Relaxed surfaces of ZrNbN2 (P63/mmc)

Miller indices refer to the conventional cell with roughly a = 3.1 Å, c = 11.0 Å. A slab's termination, or an adsorbate's site, needn't be the most stable one. Unless it was free, the lattice is the bulk crystal's, which may come from another functional.

A (10-10) slab (16 N, 8 Nb and 8 Zr atoms), relaxed in r2SCAN:
32
Lattice="3.0889 0 0 0 10.9564 0 0 0 26.5921" pbc="T T F"
Nb 1.544 2.739 7.773
N 0 1.369 8.4
N 0 4.11 8.4
Zr 1.544 0.044 9.3
Zr 1.544 5.434 9.3
N 0 6.823 10.096
N 0 9.611 10.096
Nb 0 2.739 10.258
Nb 1.544 8.217 10.98
N 1.544 1.371 11.052
N 1.544 4.108 11.052
Zr 0 5.497 11.988
Zr 0 10.938 11.988
N 1.544 6.904 12.818
N 1.544 9.531 12.818
Nb 1.544 2.739 12.92
Nb 0 8.217 13.672
N 0 1.425 13.774
N 0 4.053 13.774
Zr 1.544 0.019 14.604
Zr 1.544 5.46 14.604
N 0 6.849 15.54
N 0 9.586 15.54
Nb 0 2.739 15.613
Nb 1.544 8.217 16.334
N 1.544 1.345 16.496
N 1.544 4.133 16.496
Zr 0 5.523 17.292
Zr 0 10.912 17.292
N 1.544 6.847 18.192
N 1.544 9.588 18.192
Nb 0 8.217 18.819

A (10-12) slab (20 N, 10 Nb and 10 Zr atoms), relaxed in r2SCAN:
40
Lattice="3.0889 0 0 0 12.193 0 0 0 27.4536" pbc="T T F"
N 0 2.779 7.728
Zr 1.544 3.785 8.638
Nb 0 0.983 8.705
N 1.544 11.59 8.693
N 1.544 8.342 8.937
Zr 0 9.942 8.918
Nb 0 6.78 9.489
N 1.544 1.847 9.934
N 0 4.653 10.262
Nb 1.544 11.96 10.962
N 0 10.358 11.063
Zr 1.544 8.671 11.242
Zr 0 2.677 11.258
N 0 7 11.578
Nb 1.544 5.398 11.742
N 0 0.604 12.317
N 1.544 3.426 12.743
Nb 0 10.75 13.312
N 1.544 9.176 13.514
Zr 1.544 1.401 13.727
Zr 0 7.498 13.727
N 1.544 5.82 13.94
Nb 0 4.245 14.141
N 1.544 11.569 14.711
N 0 2.198 15.137
Nb 1.544 9.597 15.712
N 0 7.996 15.876
Zr 0 0.125 16.196
Zr 1.544 6.324 16.212
N 0 4.637 16.391
Nb 1.544 3.035 16.492
N 0 10.342 17.192
N 1.544 0.956 17.519
Nb 0 8.215 17.965
Zr 0 5.054 18.535
N 1.544 6.653 18.517
Nb 0 1.819 18.748
N 1.544 3.405 18.761
Zr 1.544 11.21 18.816
N 0 0.023 19.725

A (10-11) slab (32 N, 16 Nb and 16 Zr atoms), relaxed in r2SCAN:
64
Lattice="6.1779 0 0 1.5445 11.2783 0 0 0 25.3951" pbc="T T F"
Zr 6.177 5.969 7.487
Nb 1.519 2.456 8.046
Nb 4.658 2.453 8.045
N 6.177 4.068 8.015
N 3.091 0.921 8.194
N 6.175 1.031 8.337
N 1.484 6.618 8.728
N 4.695 6.623 8.731
Zr 3.099 10.797 8.835
Zr 6.166 10.788 8.835
N 3.089 3.478 9
N 1.559 9.252 9.304
N 4.614 9.256 9.296
Nb 3.084 7.677 9.797
Zr 1.513 4.724 9.862
Zr 4.664 4.725 9.862
Nb 6.182 7.744 9.9
Nb 3.089 1.78 10.419
Nb 6.178 1.88 10.49
N 1.541 0.283 10.89
N 4.639 0.29 10.886
N 3.088 5.776 11.185
N 6.178 5.801 11.227
Zr 1.538 10.016 11.421
Zr 4.639 10.01 11.425
N 1.558 2.93 11.581
N 4.62 2.929 11.58
N 3.086 8.401 11.88
N 6.181 8.412 11.94
Nb 1.547 6.91 12.375
Nb 4.63 6.912 12.375
Zr 3.09 4.042 12.694
Zr 6.177 4.064 12.701
Nb 1.542 1.195 13.02
Nb 4.636 1.193 13.02
N 1.547 10.983 13.515
N 4.631 10.972 13.455
N 1.531 5.176 13.814
N 4.646 5.176 13.815
Zr 3.096 9.368 13.974
Zr 6.173 9.374 13.97
N 3.088 2.305 14.168
N 6.178 2.33 14.21
N 1.548 7.823 14.505
N 4.628 7.816 14.509
Nb 3.089 6.226 14.905
Nb 6.177 6.325 14.976
Nb 3.085 0.362 15.495
Zr 1.576 3.382 15.533
Zr 4.603 3.381 15.533
Nb 6.182 0.429 15.598
N 3.075 10.132 16.091
N 6.197 10.128 16.099
N 6.177 4.628 16.395
Zr 1.534 8.587 16.56
Zr 4.645 8.596 16.56
N 1.605 1.487 16.667
N 4.571 1.482 16.665
N 3.092 7.075 17.058
N 6.176 7.185 17.202
Nb 1.57 5.65 17.349
N 3.09 4.037 17.38
Nb 4.609 5.652 17.35
Zr 3.09 2.137 17.908

A (10-13) slab (40 N, 20 Nb and 20 Zr atoms), relaxed in r2SCAN:
80
Lattice="6.1779 0 0 1.5445 13.5812 0 0 0 25.7905" pbc="T T F"
Zr 6.179 4.825 7.681
N 6.179 2.742 8.056
N 3.09 2.118 8.289
N 3.084 8.981 8.296
N 6.185 9.009 8.329
Nb 1.55 7.426 8.641
Nb 4.629 7.421 8.641
Zr 1.544 10.574 8.584
Zr 4.632 10.551 8.579
N 3.108 12.187 8.634
N 6.161 12.184 8.641
Nb 3.089 0.147 8.906
Nb 6.177 0.142 8.953
N 1.526 5.124 9.034
N 4.652 5.125 9.034
Zr 1.579 2.886 9.402
Zr 4.599 2.888 9.402
N 1.561 0.739 10.318
N 4.617 0.74 10.32
Nb 3.089 5.55 10.539
Nb 6.177 5.573 10.625
N 1.549 7.181 10.72
N 4.629 7.18 10.72
Zr 3.089 8.874 10.655
Zr 6.18 8.872 10.651
N 1.542 10.555 10.773
N 4.636 10.562 10.779
Nb 6.176 12.151 10.949
Nb 3.09 12.151 10.951
N 3.089 3.433 11.141
N 6.178 3.44 11.17
Zr 3.088 1.324 11.789
Zr 6.179 1.325 11.766
N 1.549 12.712 12.464
N 4.628 12.705 12.462
Nb 1.547 3.985 12.706
Nb 4.632 3.987 12.706
N 3.089 5.556 12.8
N 6.178 5.55 12.833
Zr 1.544 7.258 12.895
Zr 4.633 7.258 12.895
N 3.089 8.966 12.958
N 6.178 8.96 12.991
Nb 1.542 10.531 13.084
Nb 4.635 10.529 13.085
N 1.54 1.805 13.327
N 4.639 1.812 13.329
Zr 3.087 13.191 14.024
Zr 6.179 13.192 14.002
N 3.089 11.076 14.621
N 6.178 11.083 14.65
Nb 3.091 2.366 14.841
Nb 6.177 2.365 14.84
N 1.547 3.961 15.018
N 4.631 3.954 15.012
Zr 3.087 5.644 15.139
Zr 6.178 5.642 15.136
N 1.54 7.335 15.07
N 4.638 7.337 15.071
Nb 3.09 8.944 15.166
Nb 6.178 8.966 15.251
N 3.105 0.196 15.471
N 6.161 0.196 15.473
Zr 1.51 11.631 16.388
Zr 4.668 11.629 16.389
Nb 1.545 0.793 16.837
N 1.563 9.392 16.756
N 4.615 9.392 16.757
Nb 4.633 0.788 16.885
N 3.106 2.332 17.15
Nb 1.539 7.091 17.149
Nb 4.638 7.095 17.149
N 6.159 2.329 17.157
Zr 1.545 3.942 17.206
Zr 4.635 3.965 17.211
N 3.082 5.507 17.462
N 6.182 5.535 17.494
N 6.177 12.398 17.502
N 3.088 11.774 17.735
Zr 3.087 9.691 18.109

A (20-21) slab (32 N, 16 Nb and 16 Zr atoms), relaxed in r2SCAN with the first 28 atoms held:
64
Lattice="3.0889 0 0 1.5445 22.0755 0 0 0 27.4518" pbc="T T F"
Nb 3.089 13.162 11.483
Zr 1.544 21.427 11.594
Nb 1.544 7.616 11.704
N 3.089 17.279 11.986
N 1.544 11.733 12.207
Zr 3.089 4.79 12.258
N 3.089 19.921 12.308
N 1.544 14.375 12.529
Nb 1.544 1.963 12.811
Zr 3.089 10.227 12.921
Nb 1.544 18.492 13.032
N 1.544 6.079 13.313
N 3.089 0.533 13.535
N 1.544 8.721 13.636
Zr 3.089 15.665 13.585
N 3.089 3.176 13.857
Nb 1.544 12.838 14.138
Zr 3.089 21.103 14.249
Nb 3.089 7.292 14.36
N 1.544 16.955 14.641
Zr 1.544 4.465 14.913
N 3.089 11.409 14.862
N 1.544 19.597 14.964
N 3.089 14.051 15.185
Nb 3.089 1.638 15.466
Zr 1.544 9.903 15.577
Nb 3.089 18.168 15.687
N 3.089 5.755 15.969
Nb 1.544 2.584 7.76
N 3.089 1.141 8.229
N 3.089 3.873 8.539
Zr 3.089 21.768 8.974
Nb 1.544 13.455 9.061
N 3.089 12.009 9.519
N 1.544 20.261 9.517
Zr 1.544 5.098 9.586
N 3.089 14.735 9.838
Nb 3.089 2.293 10.21
Zr 1.544 10.583 10.294
Nb 3.089 18.966 10.467
N 3.089 6.344 10.585
Zr 1.544 16.072 10.744
N 1.544 0.855 10.852
N 3.089 9.116 10.925
N 1.544 3.561 11.163
N 1.544 0.095 16.227
Zr 1.544 15.289 16.235
N 3.089 8.444 16.343
N 1.544 2.891 16.573
Nb 3.089 12.507 16.853
Zr 1.544 20.694 16.909
Nb 1.544 6.984 16.961
N 3.089 16.56 17.256
Zr 3.089 4.177 17.543
N 1.544 11.023 17.588
N 3.089 19.275 17.711
N 1.544 13.788 17.893
Zr 3.089 9.549 18.244
Nb 1.544 17.773 18.187
N 1.544 5.381 18.617
Zr 3.089 15.196 18.947
N 1.544 8.113 18.966
Nb 3.089 6.668 19.407
N 1.544 16.349 19.672

A (20-23) slab (36 N, 18 Nb and 18 Zr atoms), relaxed in r2SCAN with the first 27 atoms held:
72
Lattice="3.0889 0 0 1.5445 23.3362 0 0 0 27.73" pbc="T T F"
N 3.089 10.997 11.648
Zr 1.544 9.368 12.001
N 3.089 7.739 12.354
Nb 1.544 0.425 12.524
Zr 3.089 3.304 12.629
N 3.089 13.497 12.563
Nb 1.544 6.183 12.733
N 1.544 16.448 12.694
N 1.544 22.205 12.903
Zr 3.089 20.576 13.257
N 1.544 18.947 13.61
N 3.089 1.369 13.819
Nb 3.089 11.634 13.78
Zr 1.544 14.512 13.885
N 1.544 4.32 13.95
Nb 3.089 17.391 13.989
N 1.544 10.077 14.159
Zr 3.089 8.448 14.513
N 1.544 6.819 14.866
Nb 1.544 22.842 15.036
Zr 1.544 2.384 15.14
N 1.544 12.577 15.075
Nb 3.089 5.263 15.245
N 3.089 15.528 15.206
N 3.089 21.285 15.415
Zr 1.544 19.656 15.768
N 3.089 18.027 16.122
Nb 1.544 2.173 7.758
N 3.089 15.219 7.791
N 3.089 0.658 7.887
Zr 3.089 22.415 8.282
N 1.544 20.825 8.444
Zr 1.544 16.311 8.6
N 3.089 3.254 8.784
Nb 3.089 13.539 8.949
N 1.544 11.965 9.103
Nb 3.089 19.363 9.128
Zr 3.089 10.363 9.525
N 1.544 8.775 9.718
Zr 1.544 4.369 9.932
Nb 3.089 1.352 10.079
N 1.544 14.526 10.085
N 3.089 17.347 10.116
Nb 3.089 7.259 10.336
N 3.089 23.128 10.378
Zr 1.544 21.465 10.701
N 3.089 19.835 11.17
N 1.544 2.405 11.29
Nb 1.544 12.561 11.321
Zr 3.089 15.492 11.328
N 3.089 5.244 11.41
Nb 1.544 18.267 11.497
N 1.544 0.463 16.378
N 3.089 3.295 16.427
Nb 1.544 10.656 16.353
Zr 3.089 13.539 16.367
Nb 1.544 16.464 16.429
N 3.089 9.036 16.722
Zr 1.544 7.432 17.005
Nb 3.089 21.752 17.42
N 3.089 5.844 17.455
Nb 1.544 4.269 17.583
N 3.089 11.683 17.636
N 1.544 14.554 17.634
Zr 3.089 1.48 17.884
N 1.544 20.256 18.05
Zr 3.089 18.666 18.237
N 1.544 2.564 18.706
N 1.544 17.085 18.663
Nb 3.089 15.501 18.807
Zr 1.544 12.832 18.973
N 3.089 13.789 19.943
